Relaxed crystal structures

LiTiON (Pmmn), relaxed in r2SCAN+rVV10:
{"group": "Pmmn", "origin": 2, "cell": {"a": 2.956, "b": 4.053, "c": 6.01}, "sites": [["Li", "2a", 0.25, 0.25, 0.1107], ["Ti", "2a", 0.25, 0.25, 0.6344], ["O", "2b", 0.25, 0.75, 0.1447], ["N", "2b", 0.25, 0.75, 0.6023]]}

Li2TiO3 (C2/m), relaxed in r2SCAN+rVV10:
{"group": "C2/m", "cell": {"a": 5.047, "b": 8.711, "c": 5.047, "beta": 109.84}, "sites": [["Ti", "4g", 0, 0.1677, 0], ["Li", "2b", 0, 0.5, 0], ["Li", "2c", 0, 0, 0.5], ["Li", "4h", 0, 0.6594, 0.5], ["O", "4i", 0.222, 0, 0.2326], ["O", "8j", 0.2546, 0.3225, 0.2281]]}

ZnTiN2 (Pmc21), relaxed in r2SCAN+rVV10:
{"group": "Pmc2_1", "cell": {"a": 3.265, "b": 5.621, "c": 5.165}, "sites": [["Zn", "2a", 0, 0.328, 0], ["Ti", "2b", 0.5, 0.8294, -0.0023], ["N", "2a", 0, 0.3272, 0.3948], ["N", "2b", 0.5, 0.8515, 0.3698]]}

Ag2TiO3 (C2/m), relaxed in r2SCAN+rVV10:
{"group": "C2/m", "cell": {"a": 5.378, "b": 9.262, "c": 6.546, "beta": 105.77}, "sites": [["Ti", "4g", 0, 0.3335, 0], ["Ag", "2a", 0, 0, 0], ["Ag", "2d", 0, 0.5, 0.5], ["Ag", "4h", 0, 0.1746, 0.5], ["O", "4i", 0.4728, 0, 0.1783], ["O", "8j", 0.8545, 0.2025, 0.1745]]}

LiTiON (P-3m1), relaxed in r2SCAN+rVV10:
{"group": "P-3m1", "cell": {"a": 3.022, "c": 9.866}, "sites": [["Li", "2d", "1/3", "2/3", 0.9294], ["N", "2d", "1/3", "2/3", 0.1566], ["Ti", "2c", 0, 0, 0.276], ["O", "2d", "1/3", "2/3", 0.6328]]}

Ag2ZnTiO4 (C2/m), relaxed in r2SCAN+rVV10:
{"group": "C2/m", "cell": {"a": 12.565, "b": 3.01, "c": 5.301, "beta": 99.16}, "sites": [["Ti", "2a", 0, 0, 0], ["Zn", "2d", 0, 0.5, 0.5], ["Ag", "4i", 0.2464, 0, 0.752], ["O", "4i", 0.08, 0, 0.714], ["O", "4i", 0.5853, 0, 0.1734]]}

BeTiN2 (P-3m1), relaxed in r2SCAN+rVV10:
{"group": "P-3m1", "cell": {"a": 3.009, "c": 9.724}, "sites": [["Be", "2d", "1/3", "2/3", 0.9317], ["N", "2d", "1/3", "2/3", 0.1126], ["Ti", "2c", 0, 0, 0.2784], ["N", "2d", "1/3", "2/3", 0.6467]]}

LiTiON (P-3m1), relaxed in r2SCAN+rVV10:
{"group": "P-3m1", "cell": {"a": 3.071, "c": 9.887}, "sites": [["Li", "2d", "1/3", "2/3", 0.9284], ["O", "2d", "1/3", "2/3", 0.1343], ["Ti", "2c", 0, 0, 0.2835], ["N", "2d", "1/3", "2/3", 0.6474]]}

BeTiN2 (P-3m1), relaxed in r2SCAN+rVV10:
{"group": "P-3m1", "cell": {"a": 3.22, "c": 8.669}, "sites": [["Be", "2d", "1/3", "2/3", 0.9201], ["N", "2d", "1/3", "2/3", 0.1176], ["Ti", "2d", "1/3", "2/3", 0.3367], ["N", "2d", "1/3", "2/3", 0.6177]]}

LiTiON (P-3m1), relaxed in r2SCAN+rVV10:
{"group": "P-3m1", "cell": {"a": 3.367, "c": 8.492}, "sites": [["Li", "2d", "1/3", "2/3", 0.9029], ["O", "2d", "1/3", "2/3", 0.1364], ["Ti", "2d", "1/3", "2/3", 0.3477], ["N", "2d", "1/3", "2/3", 0.6186]]}
